Relaxed structures: F-43m InSb(110) on C2/m Sc2Si2O7(010)

3 cells of InSb(110) on 3 of Sc2Si2O7(010), with [1-10] along [001]; the film is strained by +1.6% and −2.9% in the plane and +0.9% along its normal. The learned potential PET-MAD placed the film on the substrate, for up to three pairs of terminations. DFT then relaxed up to 6 Å on each side of the interface, with the rest of the substrate held and the rest of the film rigid, and the same atoms of each slab alone.

The strained slab of F-43m InSb(110) alone (30 In and 30 Sb atoms), relaxed in r2SCAN+rVV10:
60
Lattice="4.681 0 0 0.3818 19.0594 0 0 0 34.56" pbc="T T F"
Sb 1.922 4.961 6.512
Sb 2.049 11.314 6.513
Sb 2.176 17.667 6.513
In 4.266 6.306 7.329
In 4.394 12.66 7.329
In 4.521 19.012 7.329
In 1.875 3.67 9.049
In 2.002 10.023 9.049
In 2.129 16.376 9.049
Sb 4.205 2.064 9.164
Sb 4.332 8.417 9.164
Sb 4.459 14.771 9.164
In 4.149 0.422 11.457
Sb 1.923 5.19 11.457
In 4.276 6.775 11.457
Sb 2.05 11.543 11.457
In 4.403 13.128 11.457
Sb 2.178 17.896 11.457
Sb 4.2 2.014 13.786
In 1.872 3.599 13.786
Sb 4.327 8.367 13.786
In 1.999 9.952 13.786
Sb 4.454 14.72 13.786
In 2.126 16.305 13.786
In 4.149 0.422 16.115
Sb 1.923 5.19 16.116
In 4.276 6.775 16.115
Sb 2.05 11.543 16.116
In 4.403 13.128 16.115
Sb 2.178 17.896 16.116
Sb 4.2 2.014 18.445
In 1.872 3.599 18.444
Sb 4.327 8.367 18.445
In 1.999 9.952 18.444
Sb 4.454 14.72 18.445
In 2.126 16.305 18.444
In 4.149 0.422 20.774
Sb 1.923 5.19 20.774
In 4.276 6.775 20.774
Sb 2.05 11.543 20.774
In 4.403 13.128 20.774
Sb 2.178 17.896 20.774
Sb 4.2 2.014 23.103
In 1.872 3.599 23.103
Sb 4.327 8.367 23.103
In 1.999 9.952 23.103
Sb 4.454 14.72 23.103
In 2.126 16.305 23.103
Sb 1.931 5.237 25.396
Sb 2.058 11.59 25.396
Sb 2.185 17.943 25.396
In 4.157 0.479 25.495
In 4.285 6.832 25.495
In 4.412 13.186 25.495
In 1.86 3.125 27.22
In 1.987 9.478 27.22
In 2.115 15.831 27.22
Sb 4.198 1.788 28.029
Sb 4.325 8.141 28.029
Sb 4.452 14.494 28.029
